Relaxed structures: Fm-3m Ag(110) on I-42d CuAlTe2(110)

4 cells of Ag(110) on 1 of CuAlTe2(110), with [1-11] along [1-11]; the film is strained by +4.2% and +3.6% in the plane and −2.4% along its normal. The learned potential PET-MAD placed the film on the substrate, for up to three pairs of terminations. DFT then relaxed up to 6 Å on each side of the interface, with the rest of the substrate held and the rest of the film rigid, and the same atoms of each slab alone.

The interface (Ag32Al9Cu9Te18), relaxed in r2SCAN+rVV10:
68
Lattice="7.3394 0 0 -2.4061 6.9338 0 0 0 43.2" pbc="T T F"
Te -0.092 2.566 7.113
Te 2.344 6.087 7.455
Cu 6.935 0.307 8.155
Al 1.873 3.648 8.246
Cu -0.842 3.397 9.407
Al 3.651 0.074 9.619
Te 3.84 2.682 9.644
Te -1.187 5.999 9.628
Te 0.058 2.599 11.707
Cu 2.492 3.472 11.689
Al 4.923 6.899 11.75
Te 2.444 6.05 11.778
Te 3.663 2.569 13.828
Cu 3.67 0 13.866
Al -1.203 3.467 13.866
Te -1.166 6.098 13.904
Cu 0 0 15.993
Te -0.007 2.569 16.031
Al 2.467 3.467 15.993
Te 2.504 6.098 15.956
Al 3.67 0 18.121
Cu -1.203 3.467 18.121
Te -1.21 6.036 18.083
Te 3.707 2.631 18.159
Te 0.055 2.631 20.163
Te 2.48 5.999 20.244
Cu 2.498 3.425 20.297
Al -2.391 6.932 20.273
Cu 3.593 0.025 22.193
Al 6.037 3.501 22.217
Te 3.634 2.549 22.434
Te -1.219 6.114 22.489
Te 0.115 2.607 24.241
Te 2.423 5.964 24.254
Cu 7.169 0.064 24.691
Al 2.767 3.315 24.92
Ag 6.093 3.497 26.413
Ag 3.665 0.011 26.462
Ag 1.334 1.539 26.502
Ag 3.887 5.22 26.503
Ag 3.669 2.625 27.635
Ag 6.161 0.856 27.761
Ag 1.27 4.317 27.764
Ag -1.127 6.02 27.802
Ag 3.689 0.028 29.186
Ag 1.247 1.737 29.228
Ag 6.118 3.444 29.162
Ag 3.7 5.188 29.236
Ag 3.673 2.61 30.549
Ag 6.117 0.876 30.574
Ag 1.218 4.351 30.557
Ag -1.175 6.059 30.603
Ag 3.66 0.008 31.963
Ag 1.224 1.741 31.963
Ag 6.127 3.475 31.963
Ag 3.691 5.208 31.963
Ag 6.115 0.874 33.334
Ag 3.678 2.607 33.334
Ag 1.242 4.34 33.334
Ag -1.194 6.074 33.334
Ag 3.663 0.004 34.83
Ag 1.227 1.737 34.83
Ag 6.13 3.471 34.83
Ag 3.693 5.204 34.83
Ag 6.112 0.87 36.06
Ag 3.675 2.603 36.06
Ag 1.239 4.337 36.06
Ag -1.197 6.07 36.06

The strained slab of Fm-3m Ag(110) alone (Ag32), relaxed in r2SCAN+rVV10:
32
Lattice="7.3394 0 0 -2.4061 6.9338 0 0 0 23.04" pbc="T T F"
Ag 3.645 0.016 6.764
Ag 1.208 1.749 6.764
Ag 6.111 3.482 6.764
Ag 3.675 5.216 6.764
Ag 6.097 0.882 7.993
Ag 3.661 2.616 7.993
Ag 1.224 4.349 7.993
Ag -1.212 6.082 7.993
Ag 3.645 0.016 9.486
Ag 1.208 1.749 9.486
Ag 6.111 3.482 9.486
Ag 3.675 5.216 9.486
Ag 6.096 0.882 10.827
Ag 3.659 2.616 10.827
Ag 1.223 4.349 10.827
Ag -1.213 6.083 10.827
Ag 3.645 0.016 12.229
Ag 1.208 1.749 12.229
Ag 6.111 3.482 12.229
Ag 3.675 5.216 12.229
Ag 6.099 0.881 13.6
Ag 3.663 2.615 13.6
Ag 1.226 4.348 13.6
Ag -1.21 6.082 13.6
Ag 3.648 0.011 15.095
Ag 1.211 1.745 15.095
Ag 6.114 3.478 15.095
Ag 3.678 5.212 15.095
Ag 6.096 0.877 16.325
Ag 3.66 2.611 16.325
Ag 1.223 4.344 16.325
Ag -1.213 6.078 16.325
